Relaxed structures from a DFT study of NbF3 adsorbed on Si-terminated NbSi2(10-12)

They can include metastable forms and reference structures, such as a clean host or a free molecule. Learned potentials proposed many of the starting structures, and made any amorphous part.

A slab (F3Nb28Si60), relaxed in rev-vdW-DF2 with the first 45 atoms held:
91
Lattice="14.3393 0 0 -4.658 10.7008 0 0 0 25" pbc="T T F"
Si 10.837 1.617 6
Si 6.56 2.243 6.037
Si -0.275 5.184 6
Si 9.787 5.81 6.037
Si 2.952 8.751 6
Si -1.325 9.377 6.037
Si 13.782 0.504 6.487
Si 2.67 4.071 6.487
Si 5.897 7.638 6.487
Nb 8.364 0.541 6.881
Si 4.105 1.081 6.863
Nb 11.592 4.108 6.881
Si 7.332 4.648 6.863
Nb 0.479 7.674 6.881
Si 10.559 8.215 6.863
Nb 0.284 2.986 7.313
Nb 3.511 6.553 7.313
Nb 6.738 10.12 7.313
Nb 1.702 0.082 7.744
Nb 4.929 3.648 7.744
Nb 8.156 7.215 7.744
Si 9.119 3.031 7.763
Si -1.993 6.598 7.763
Si 1.234 10.165 7.763
Si 12.238 1.901 8.138
Si 1.126 5.468 8.138
Si 4.353 9.035 8.138
Si 6.803 2.023 8.588
Si 2.526 2.649 8.626
Si 10.03 5.59 8.588
Si 5.753 6.216 8.626
Si -1.082 9.157 8.588
Si 8.981 9.783 8.626
Si 9.748 0.911 9.076
Si -1.364 4.478 9.076
Si 1.863 8.045 9.076
Nb 4.331 0.947 9.47
Si 0.071 1.487 9.451
Nb 7.558 4.514 9.47
Si 3.298 5.054 9.451
Nb 10.785 8.081 9.47
Si 6.525 8.621 9.451
Nb 10.589 3.393 9.901
Nb -0.523 6.96 9.901
Nb 2.704 10.526 9.901
Nb 11.996 0.498 10.317
Si 5.097 3.45 10.319
Si 8.308 6.983 10.314
Nb 4.121 7.613 10.324
Si -2.828 10.547 10.312
Nb 0.907 4.106 10.445
Si 8.227 2.309 10.738
Si 11.411 5.873 10.697
Si 0.324 9.423 10.745
Si 2.833 2.426 11.091
Si 12.854 3.09 11.218
Si 5.971 5.997 11.241
Si 1.757 6.703 11.19
Si 9.177 9.551 11.228
Si 4.952 10.189 11.151
Si 5.761 1.332 11.644
Si 8.928 4.9 11.699
Si -2.144 8.459 11.729
Nb 0.279 1.344 12.05
Nb 3.583 4.945 12.019
Nb 6.768 8.495 12.016
Si -0.823 5.477 12.116
Si 2.555 9.022 12.069
Si 10.457 1.917 12.234
Nb 3.293 0.247 12.404
Nb 6.581 3.774 12.415
Nb 9.815 7.336 12.396
Si 12.245 0.246 12.943
Nb 11.163 4.468 12.881
Nb 7.972 0.872 12.951
Si 4.341 7.415 13.036
Nb 0.15 8.03 12.97
Si 1.808 3.124 13.181
Si 1.287 5.458 13.203
Si 7.414 6.205 13.212
Si -3.718 9.741 13.204
Si 4.252 2.65 13.273
Si 5.163 9.778 13.537
Si 12.741 2.585 13.607
Si 8.894 3.349 13.613
Si -2.227 6.876 13.623
Si 0.809 10.541 13.559
Nb 2.741 9.249 14.672
F 1.229 7.861 14.931
F 7.828 0.5 15.17
F 3.405 8.733 16.385

A slab (F3Nb28Si60), relaxed in rev-vdW-DF2 with the first 45 atoms held:
91
Lattice="14.3393 0 0 -4.658 10.7008 0 0 0 25" pbc="T T F"
Si 10.837 1.617 6
Si 6.56 2.243 6.037
Si -0.275 5.184 6
Si 9.787 5.81 6.037
Si 2.952 8.751 6
Si -1.325 9.377 6.037
Si 13.782 0.504 6.487
Si 2.67 4.071 6.487
Si 5.897 7.638 6.487
Nb 8.364 0.541 6.881
Si 4.105 1.081 6.863
Nb 11.592 4.108 6.881
Si 7.332 4.648 6.863
Nb 0.479 7.674 6.881
Si 10.559 8.215 6.863
Nb 0.284 2.986 7.313
Nb 3.511 6.553 7.313
Nb 6.738 10.12 7.313
Nb 1.702 0.082 7.744
Nb 4.929 3.648 7.744
Nb 8.156 7.215 7.744
Si 9.119 3.031 7.763
Si -1.993 6.598 7.763
Si 1.234 10.165 7.763
Si 12.238 1.901 8.138
Si 1.126 5.468 8.138
Si 4.353 9.035 8.138
Si 6.803 2.023 8.588
Si 2.526 2.649 8.626
Si 10.03 5.59 8.588
Si 5.753 6.216 8.626
Si -1.082 9.157 8.588
Si 8.981 9.783 8.626
Si 9.748 0.911 9.076
Si -1.364 4.478 9.076
Si 1.863 8.045 9.076
Nb 4.331 0.947 9.47
Si 0.071 1.487 9.451
Nb 7.558 4.514 9.47
Si 3.298 5.054 9.451
Nb 10.785 8.081 9.47
Si 6.525 8.621 9.451
Nb 10.589 3.393 9.901
Nb -0.523 6.96 9.901
Nb 2.704 10.526 9.901
Nb 12.002 0.48 10.321
Si 5.082 3.43 10.318
Nb 0.894 4.062 10.312
Si 8.303 6.987 10.307
Nb 4.103 7.626 10.307
Si -2.776 10.585 10.359
Si 8.223 2.304 10.695
Si 11.459 5.858 10.704
Si 0.33 9.431 10.75
Si 9.237 9.56 11.101
Si 12.848 3.043 11.183
Si 1.708 6.643 11.18
Si 4.955 10.168 11.158
Si 2.694 2.427 11.267
Si 5.953 6.018 11.263
Si 5.744 1.326 11.66
Si 8.927 4.895 11.696
Si -2.164 8.505 11.69
Nb 0.272 1.348 12.048
Nb 3.535 4.971 12.034
Si 10.405 1.898 12.149
Nb 6.819 8.515 12.064
Si -0.642 5.474 12.196
Si 2.57 9.016 12.217
Nb 6.596 3.783 12.385
Nb 9.801 7.318 12.389
Nb 3.413 0.249 12.459
Nb 7.987 0.882 12.842
Nb 11.174 4.379 12.807
Si 4.426 7.397 12.941
Si 12.196 0.272 12.983
Si 1.128 3.764 12.955
Nb 0.058 8.048 13.012
Si 4.278 2.708 13.13
Si 7.444 6.174 13.223
Si 9.502 9.668 13.441
Si 12.747 2.564 13.599
Si 8.916 3.283 13.598
Si 1.71 6.135 13.569
Si 5.036 9.827 13.573
Si 1.116 10.504 13.581
Si -2.321 6.56 13.669
Nb -2.515 8.948 14.349
F 2.836 0.169 14.547
F -0.52 8.57 15.026
F -3.15 8.828 16.139

A slab (F3Nb28Si60), relaxed in rev-vdW-DF2 with the first 45 atoms held:
91
Lattice="14.3393 0 0 -4.658 10.7008 0 0 0 25" pbc="T T F"
Si 10.837 1.617 6
Si 6.56 2.243 6.037
Si -0.275 5.184 6
Si 9.787 5.81 6.037
Si 2.952 8.751 6
Si -1.325 9.377 6.037
Si 13.782 0.504 6.487
Si 2.67 4.071 6.487
Si 5.897 7.638 6.487
Nb 8.364 0.541 6.881
Si 4.105 1.081 6.863
Nb 11.592 4.108 6.881
Si 7.332 4.648 6.863
Nb 0.479 7.674 6.881
Si 10.559 8.215 6.863
Nb 0.284 2.986 7.313
Nb 3.511 6.553 7.313
Nb 6.738 10.12 7.313
Nb 1.702 0.082 7.744
Nb 4.929 3.648 7.744
Nb 8.156 7.215 7.744
Si 9.119 3.031 7.763
Si -1.993 6.598 7.763
Si 1.234 10.165 7.763
Si 12.238 1.901 8.138
Si 1.126 5.468 8.138
Si 4.353 9.035 8.138
Si 6.803 2.023 8.588
Si 2.526 2.649 8.626
Si 10.03 5.59 8.588
Si 5.753 6.216 8.626
Si -1.082 9.157 8.588
Si 8.981 9.783 8.626
Si 9.748 0.911 9.076
Si -1.364 4.478 9.076
Si 1.863 8.045 9.076
Nb 4.331 0.947 9.47
Si 0.071 1.487 9.451
Nb 7.558 4.514 9.47
Si 3.298 5.054 9.451
Nb 10.785 8.081 9.47
Si 6.525 8.621 9.451
Nb 10.589 3.393 9.901
Nb -0.523 6.96 9.901
Nb 2.704 10.526 9.901
Si 5.061 3.408 10.321
Nb 0.884 4.064 10.318
Si 8.316 7.003 10.314
Si -2.8 10.555 10.322
Nb 12.01 0.467 10.355
Nb 4.127 7.67 10.434
Si 8.211 2.294 10.748
Si 11.45 5.882 10.713
Si 0.297 9.443 10.706
Si 6.035 5.967 11.1
Si 2.713 2.411 11.245
Si 12.841 3.059 11.157
Si 1.74 6.658 11.22
Si 9.243 9.534 11.16
Si 4.985 10.272 11.204
Si 8.965 4.896 11.628
Si 5.737 1.319 11.735
Si -2.193 8.458 11.714
Nb 0.294 1.366 12.047
Si 10.428 1.916 12.043
Nb 6.811 8.495 11.995
Nb 3.502 4.903 12.05
Si 2.406 9.036 12.124
Si -0.664 5.485 12.212
Nb 3.357 0.197 12.415
Nb 6.546 3.791 12.415
Nb 9.791 7.341 12.415
Nb 11.169 4.471 12.854
Nb 0.048 8.03 12.88
Nb 8.041 0.936 12.997
Si 1.102 3.803 12.954
Si 7.9 10.686 13.088
Si 4.165 2.608 13.214
Si 4.99 6.716 13.179
Si 4.517 9.035 13.208
Si -3.755 9.769 13.241
Si 7.44 6.204 13.253
Si 12.915 2.681 13.542
Si 8.755 3.53 13.643
Si 1.613 6.127 13.604
Si -2.225 6.868 13.606
Si 1.006 10.443 13.628
F 11.657 0.154 14.677
Nb 10.62 2.088 14.65
F 9.038 0.733 14.942
F 10.924 2.955 16.302

A slab (F3Nb28Si60), relaxed in rev-vdW-DF2 with the first 45 atoms held:
91
Lattice="14.3393 0 0 -4.658 10.7008 0 0 0 25" pbc="T T F"
Si 10.837 1.617 6
Si 6.56 2.243 6.037
Si -0.275 5.184 6
Si 9.787 5.81 6.037
Si 2.952 8.751 6
Si -1.325 9.377 6.037
Si 13.782 0.504 6.487
Si 2.67 4.071 6.487
Si 5.897 7.638 6.487
Nb 8.364 0.541 6.881
Si 4.105 1.081 6.863
Nb 11.592 4.108 6.881
Si 7.332 4.648 6.863
Nb 0.479 7.674 6.881
Si 10.559 8.215 6.863
Nb 0.284 2.986 7.313
Nb 3.511 6.553 7.313
Nb 6.738 10.12 7.313
Nb 1.702 0.082 7.744
Nb 4.929 3.648 7.744
Nb 8.156 7.215 7.744
Si 9.119 3.031 7.763
Si -1.993 6.598 7.763
Si 1.234 10.165 7.763
Si 12.238 1.901 8.138
Si 1.126 5.468 8.138
Si 4.353 9.035 8.138
Si 6.803 2.023 8.588
Si 2.526 2.649 8.626
Si 10.03 5.59 8.588
Si 5.753 6.216 8.626
Si -1.082 9.157 8.588
Si 8.981 9.783 8.626
Si 9.748 0.911 9.076
Si -1.364 4.478 9.076
Si 1.863 8.045 9.076
Nb 4.331 0.947 9.47
Si 0.071 1.487 9.451
Nb 7.558 4.514 9.47
Si 3.298 5.054 9.451
Nb 10.785 8.081 9.47
Si 6.525 8.621 9.451
Nb 10.589 3.393 9.901
Nb -0.523 6.96 9.901
Nb 2.704 10.526 9.901
Nb 12.008 0.502 10.305
Si 5.073 3.426 10.307
Nb 0.885 4.061 10.302
Nb 4.129 7.624 10.343
Si -2.798 10.559 10.316
Si 8.319 6.988 10.35
Si 8.243 2.304 10.694
Si 11.451 5.87 10.705
Si 0.331 9.434 10.708
Si 2.721 2.434 11.229
Si 12.83 3.061 11.166
Si 6.048 6.008 11.177
Si 1.722 6.621 11.171
Si 9.216 9.601 11.218
Si 4.969 10.186 11.219
Si 5.7 1.311 11.709
Si 8.919 4.895 11.71
Si -2.184 8.455 11.702
Nb 0.316 1.4 12.039
Nb 6.787 8.512 12.042
Nb 3.575 4.954 12.068
Si 10.455 1.923 12.219
Si -0.654 5.473 12.212
Si 2.522 9.06 12.181
Nb 3.344 0.203 12.397
Nb 6.553 3.708 12.374
Nb 9.818 7.381 12.428
Nb 7.975 0.892 12.827
Si 12.268 0.31 12.927
Si 1.182 3.821 12.933
Nb 11.178 4.481 12.865
Nb 0.082 8.02 12.864
Si 4.291 7.447 12.991
Si 4.148 2.589 13.199
Si -3.656 9.791 13.217
Si 12.869 2.695 13.577
Si 8.902 3.29 13.607
Si 1.74 6.208 13.574
Si -2.202 6.884 13.61
Si 1.029 10.441 13.611
Si 5.956 5.771 13.657
F 8.034 7.706 13.741
Si 4.957 9.835 13.748
Nb 6.19 8.009 14.945
F 7.497 8.803 16.07
F 4.949 7.498 16.262

A slab (F3Nb28Si60), relaxed in rev-vdW-DF2 with the first 45 atoms held:
91
Lattice="14.3393 0 0 -4.658 10.7008 0 0 0 25" pbc="T T F"
Si 10.837 1.617 6
Si 6.56 2.243 6.037
Si -0.275 5.184 6
Si 9.787 5.81 6.037
Si 2.952 8.751 6
Si -1.325 9.377 6.037
Si 13.782 0.504 6.487
Si 2.67 4.071 6.487
Si 5.897 7.638 6.487
Nb 8.364 0.541 6.881
Si 4.105 1.081 6.863
Nb 11.592 4.108 6.881
Si 7.332 4.648 6.863
Nb 0.479 7.674 6.881
Si 10.559 8.215 6.863
Nb 0.284 2.986 7.313
Nb 3.511 6.553 7.313
Nb 6.738 10.12 7.313
Nb 1.702 0.082 7.744
Nb 4.929 3.648 7.744
Nb 8.156 7.215 7.744
Si 9.119 3.031 7.763
Si -1.993 6.598 7.763
Si 1.234 10.165 7.763
Si 12.238 1.901 8.138
Si 1.126 5.468 8.138
Si 4.353 9.035 8.138
Si 6.803 2.023 8.588
Si 2.526 2.649 8.626
Si 10.03 5.59 8.588
Si 5.753 6.216 8.626
Si -1.082 9.157 8.588
Si 8.981 9.783 8.626
Si 9.748 0.911 9.076
Si -1.364 4.478 9.076
Si 1.863 8.045 9.076
Nb 4.331 0.947 9.47
Si 0.071 1.487 9.451
Nb 7.558 4.514 9.47
Si 3.298 5.054 9.451
Nb 10.785 8.081 9.47
Si 6.525 8.621 9.451
Nb 10.589 3.393 9.901
Nb -0.523 6.96 9.901
Nb 2.704 10.526 9.901
Nb 12.003 0.496 10.308
Si 5.097 3.433 10.312
Nb 0.896 4.079 10.323
Si 8.308 6.988 10.321
Nb 4.126 7.623 10.333
Si -2.81 10.554 10.316
Si 8.228 2.298 10.74
Si 11.451 5.868 10.715
Si 0.316 9.423 10.729
Si 12.841 3.073 11.176
Si 5.967 5.991 11.241
Si 1.712 6.628 11.176
Si 4.957 10.191 11.186
Si 2.719 2.44 11.256
Si 9.171 9.563 11.253
Si 5.761 1.34 11.652
Si 8.928 4.88 11.718
Si -2.152 8.454 11.711
Nb 3.562 4.959 12.014
Nb 6.748 8.511 12.04
Si 2.495 9.024 12.008
Nb 0.302 1.381 12.05
Si 10.457 1.901 12.221
Si -0.649 5.465 12.258
Nb 3.352 0.218 12.405
Nb 6.584 3.766 12.414
Nb 9.823 7.335 12.395
Si 12.255 0.287 12.92
Nb 7.997 0.813 12.889
Nb 11.179 4.453 12.869
Si 1.152 3.866 12.956
Si 4.315 7.608 13.018
Nb 0.12 8.076 12.999
Si 4.23 2.644 13.176
Si 7.426 6.213 13.198
Si -3.682 9.765 13.206
Si 12.869 2.69 13.59
Si 8.913 3.266 13.616
Si 2.042 6.297 13.57
Si -2.226 6.853 13.6
Si 0.928 10.656 13.632
Si 5.3 10.039 13.827
Nb 2.471 8.852 14.615
F 0.542 8.274 15.171
F 5.828 9.776 15.35
F 3.11 8.902 16.399
